Relaxed structures: P6/mmm HfB2(0001) on 4H SiC(0001)B

4 cells of HfB2(0001) on 4 of SiC(0001)B, with [2-1-10] along [11-20]; the film is strained by −1.9% and −1.9% in the plane and +1.1% along its normal. The learned potential PET-MAD placed the film on the substrate, for up to three pairs of terminations. DFT then relaxed up to 6 Å on each side of the interface, with the rest of the substrate held and the rest of the film rigid, and the same atoms of each slab alone.

The interface (32 B, 40 C, 16 Hf and 40 Si atoms), relaxed in r2SCAN+rVV10:
128
Lattice="6.1479 0 0 3.074 5.3243 0 0 0 51.2" pbc="T T F"
C 7.685 4.431 6.507
Si 4.61 0.685 7.619
Si 2.901 3.646 7.619
Si 6.318 3.648 7.622
C 4.608 2.66 7.977
Si 1.534 0.886 8.196
C 0.013 0.008 8.457
C 3.054 0.009 8.458
C 1.534 2.643 8.459
Si 4.61 2.663 10.145
Si 7.682 2.668 10.331
Si 6.152 5.321 10.332
Si 9.212 5.32 10.332
C 3.091 1.785 10.883
C 6.128 1.784 10.882
C 4.608 4.417 10.882
C 7.682 4.436 10.919
Si 3.074 1.775 12.794
Si 6.148 1.775 12.794
Si 4.611 4.437 12.794
Si 7.685 4.437 12.794
C 0 0 13.425
C 3.074 0 13.425
C 1.537 2.662 13.425
C 4.611 2.662 13.425
Si 0 0 15.31
Si 3.074 0 15.31
Si 1.537 2.662 15.31
Si 4.611 2.662 15.31
C 1.537 0.887 15.934
C 4.611 0.887 15.934
C 3.074 3.549 15.934
C 6.148 3.549 15.934
Si 1.537 0.887 17.825
Si 4.611 0.887 17.825
Si 3.074 3.549 17.825
Si 6.148 3.549 17.825
C 0 0 18.456
C 3.074 0 18.456
C 1.537 2.662 18.456
C 4.611 2.662 18.456
Si 0 0 20.342
Si 3.074 0 20.342
Si 1.537 2.662 20.342
Si 4.611 2.662 20.342
C 3.074 1.775 20.965
C 6.148 1.775 20.965
C 4.611 4.437 20.965
C 7.685 4.437 20.965
Si 3.074 1.775 22.857
Si 6.148 1.775 22.857
Si 4.611 4.437 22.857
Si 7.685 4.437 22.857
C 0 0 23.488
C 3.074 0 23.488
C 1.537 2.662 23.488
C 4.611 2.662 23.488
Si 0 0 25.373
Si 3.074 0 25.373
Si 1.537 2.662 25.373
Si 4.611 2.662 25.373
C 1.537 0.887 26.015
C 4.611 0.886 25.993
C 3.073 3.55 25.993
C 6.149 3.55 25.993
Si 1.537 0.888 27.923
Si 4.61 0.881 27.878
Si 3.068 3.552 27.878
Si 6.153 3.553 27.879
C 4.611 2.662 28.485
C 7.685 2.679 28.525
C 6.162 5.316 28.525
C 9.206 5.315 28.524
Si 4.612 2.663 30.34
Si 7.687 2.715 30.426
Si 6.194 5.301 30.425
Si 9.184 5.302 30.42
C 3.08 1.778 30.995
C 6.143 1.777 30.994
C 4.61 4.432 30.994
Hf 4.61 0.886 32.617
Hf 3.071 3.551 32.617
Hf 6.155 3.554 32.616
Hf 1.537 0.888 32.66
B 4.612 2.663 34.328
B 3.076 0.001 34.363
B 6.148 0.001 34.361
B 3.072 1.774 34.372
B 6.152 1.775 34.371
B 1.538 2.665 34.363
B 4.612 4.442 34.371
B 7.685 4.438 34.35
Hf 1.538 0.889 36.115
Hf 4.612 0.888 36.111
Hf 3.075 3.551 36.111
Hf 6.151 3.552 36.109
B 0.001 0.001 37.862
B 3.075 0.001 37.862
B 3.075 1.776 37.862
B 6.149 1.776 37.862
B 1.538 2.664 37.862
B 4.612 2.664 37.862
B 4.612 4.438 37.862
B 7.686 4.438 37.862
Hf 1.538 0.889 39.62
Hf 4.612 0.889 39.62
Hf 3.075 3.551 39.62
Hf 6.149 3.551 39.62
B 3.075 1.774 41.356
B 6.149 1.774 41.356
B 1.538 2.661 41.356
B 4.612 2.661 41.356
B 4.612 4.436 41.356
B 7.686 4.436 41.356
B 3.075 5.323 41.356
B 6.149 5.323 41.356
Hf 1.537 0.887 43.115
Hf 4.611 0.887 43.115
Hf 3.074 3.549 43.115
Hf 6.148 3.549 43.115
B 3.076 1.773 44.755
B 6.15 1.773 44.755
B 1.541 2.66 44.754
B 4.615 2.66 44.754
B 4.613 4.435 44.755
B 7.687 4.435 44.755
B 3.078 5.323 44.754
B 6.152 5.323 44.754

The strained slab of P6/mmm HfB2(0001) alone (32 B and 16 Hf atoms), relaxed in r2SCAN+rVV10:
48
Lattice="6.1479 0 0 3.074 5.3243 0 0 0 25.6" pbc="T T F"
Hf 1.537 0.887 6.755
Hf 4.611 0.887 6.755
Hf 3.074 3.549 6.755
Hf 6.148 3.549 6.755
B 0.001 0 8.455
B 3.075 0 8.455
B 3.073 1.774 8.455
B 6.147 1.774 8.455
B 1.538 2.662 8.455
B 4.612 2.662 8.455
B 4.61 4.436 8.455
B 7.684 4.436 8.455
Hf 1.537 0.887 10.212
Hf 4.611 0.887 10.212
Hf 3.074 3.549 10.212
Hf 6.148 3.549 10.212
B 0 0 11.963
B 3.074 0 11.963
B 3.074 1.774 11.963
B 6.148 1.774 11.963
B 1.537 2.662 11.963
B 4.611 2.662 11.963
B 4.611 4.437 11.963
B 7.685 4.437 11.963
Hf 1.537 0.887 13.72
Hf 4.611 0.887 13.72
Hf 3.074 3.549 13.72
Hf 6.148 3.549 13.72
B 3.074 1.772 15.457
B 6.148 1.772 15.457
B 1.537 2.659 15.456
B 4.611 2.659 15.456
B 4.611 4.434 15.457
B 7.685 4.434 15.457
B 3.074 5.322 15.456
B 6.148 5.322 15.456
Hf 1.536 0.885 17.215
Hf 4.61 0.885 17.215
Hf 3.073 3.548 17.215
Hf 6.147 3.548 17.215
B 3.075 1.771 18.855
B 6.149 1.771 18.855
B 1.54 2.659 18.854
B 4.614 2.659 18.854
B 4.612 4.433 18.855
B 7.686 4.433 18.855
B 3.077 5.321 18.854
B 6.151 5.321 18.854
